Relaxed surfaces of Mo3Sn (Pm-3n)

Miller indices refer to the conventional cell with roughly a = 5.1 Å. A slab's termination, or an adsorbate's site, needn't be the most stable one. Unless it was free, the lattice is the bulk crystal's, which may come from another functional.

A (100) slab (24 Mo and 8 Sn atoms), relaxed in RPBE:
32
Lattice="7.2736 0 0 0 7.2736 0 0 0 24.8664" pbc="T T F"
Mo 1.818 1.818 7.665
Sn 3.802 3.802 8.156
Sn 7.109 7.109 8.156
Mo 4.466 1.011 8.769
Mo 6.445 2.626 8.769
Mo 1.011 4.466 8.769
Mo 2.626 6.445 8.769
Mo 5.455 5.455 9.759
Mo 1.818 1.818 9.916
Mo 6.399 0.902 11.038
Mo 4.512 2.735 11.038
Mo 2.735 4.512 11.038
Mo 0.902 6.399 11.038
Sn 7.272 3.638 11.26
Sn 3.638 7.272 11.26
Mo 5.455 5.455 12.303
Mo 1.818 1.818 12.563
Sn 0.001 0.001 13.606
Sn 3.636 3.636 13.606
Mo 4.539 0.875 13.828
Mo 6.371 2.762 13.828
Mo 0.875 4.539 13.828
Mo 2.762 6.371 13.828
Mo 5.455 5.455 14.95
Mo 1.818 1.818 15.108
Mo 6.263 0.829 16.098
Mo 4.648 2.808 16.098
Mo 2.808 4.648 16.098
Mo 0.829 6.263 16.098
Sn 3.472 0.165 16.71
Sn 0.165 3.472 16.71
Mo 5.455 5.455 17.201

A (100) slab with H added as an adsorbate (1 H, 24 Mo and 8 Sn atoms), relaxed in RPBE with the first 23 atoms held:
33
Lattice="7.2736 0 0 0 7.2736 0 0 0 24.8664" pbc="T T F"
Mo 1.818 1.818 6.415
Sn 3.802 3.802 6.906
Sn 7.109 7.109 6.906
Mo 4.466 1.011 7.519
Mo 6.445 2.626 7.519
Mo 1.011 4.466 7.519
Mo 2.626 6.445 7.519
Mo 5.455 5.455 8.509
Mo 1.818 1.818 8.666
Mo 6.399 0.902 9.788
Mo 4.512 2.735 9.788
Mo 2.735 4.512 9.788
Mo 0.902 6.399 9.788
Sn 7.272 3.638 10.01
Sn 3.638 7.272 10.01
Mo 5.455 5.455 11.053
Mo 1.818 1.818 11.313
Sn 0.001 0.001 12.356
Sn 3.636 3.636 12.356
Mo 4.539 0.875 12.578
Mo 6.371 2.762 12.578
Mo 0.875 4.539 12.578
Mo 2.762 6.371 12.578
Mo 5.458 5.457 13.705
Mo 1.825 1.825 13.863
Mo 6.28 0.835 14.863
Mo 4.674 2.759 14.859
Mo 2.76 4.674 14.859
Mo 0.835 6.28 14.863
Sn 3.482 0.16 15.443
Sn 0.16 3.482 15.442
Mo 5.481 5.481 15.958
H 4.032 4.031 16.252

A (100) slab with OH added as an adsorbate (1 H, 24 Mo, 1 O and 8 Sn atoms), relaxed in RPBE with the first 23 atoms held:
34
Lattice="7.2736 0 0 0 7.2736 0 0 0 24.8664" pbc="T T F"
Mo 1.818 1.818 6.415
Sn 3.802 3.802 6.906
Sn 7.109 7.109 6.906
Mo 4.466 1.011 7.519
Mo 6.445 2.626 7.519
Mo 1.011 4.466 7.519
Mo 2.626 6.445 7.519
Mo 5.455 5.455 8.509
Mo 1.818 1.818 8.666
Mo 6.399 0.902 9.788
Mo 4.512 2.735 9.788
Mo 2.735 4.512 9.788
Mo 0.902 6.399 9.788
Sn 7.272 3.638 10.01
Sn 3.638 7.272 10.01
Mo 5.455 5.455 11.053
Mo 1.818 1.818 11.313
Sn 0.001 0.001 12.356
Sn 3.636 3.636 12.356
Mo 4.539 0.875 12.578
Mo 6.371 2.762 12.578
Mo 0.875 4.539 12.578
Mo 2.762 6.371 12.578
Mo 5.456 5.455 13.713
Mo 1.821 1.821 13.85
Mo 6.212 0.901 14.864
Mo 4.638 2.8 14.858
Mo 2.8 4.638 14.858
Mo 0.901 6.212 14.864
Sn 3.469 0.154 15.426
Sn 0.155 3.468 15.426
Mo 5.431 5.431 15.968
O 6.975 6.975 16.575
H 0.082 0.081 17.383

A (100) slab with OH added as an adsorbate (1 H, 24 Mo, 1 O and 8 Sn atoms), relaxed in RPBE with the first 23 atoms held:
34
Lattice="7.2736 0 0 0 7.2736 0 0 0 24.8664" pbc="T T F"
Mo 1.818 1.818 6.415
Sn 3.802 3.802 6.906
Sn 7.109 7.109 6.906
Mo 4.466 1.011 7.519
Mo 6.445 2.626 7.519
Mo 1.011 4.466 7.519
Mo 2.626 6.445 7.519
Mo 5.455 5.455 8.509
Mo 1.818 1.818 8.666
Mo 6.399 0.902 9.788
Mo 4.512 2.735 9.788
Mo 2.735 4.512 9.788
Mo 0.902 6.399 9.788
Sn 7.272 3.638 10.01
Sn 3.638 7.272 10.01
Mo 5.455 5.455 11.053
Mo 1.818 1.818 11.313
Sn 0.001 0.001 12.356
Sn 3.636 3.636 12.356
Mo 4.539 0.875 12.578
Mo 6.371 2.762 12.578
Mo 0.875 4.539 12.578
Mo 2.762 6.371 12.578
Mo 5.456 5.454 13.739
Mo 1.804 1.803 13.85
Mo 6.326 0.874 14.82
Mo 2.784 4.624 14.849
Mo 0.878 6.323 14.82
Mo 4.627 2.779 14.852
Sn 3.556 0.131 15.396
Sn 0.134 3.553 15.396
Mo 5.123 5.117 16.166
O 5.274 5.428 18.069
H 5.682 6.142 18.587
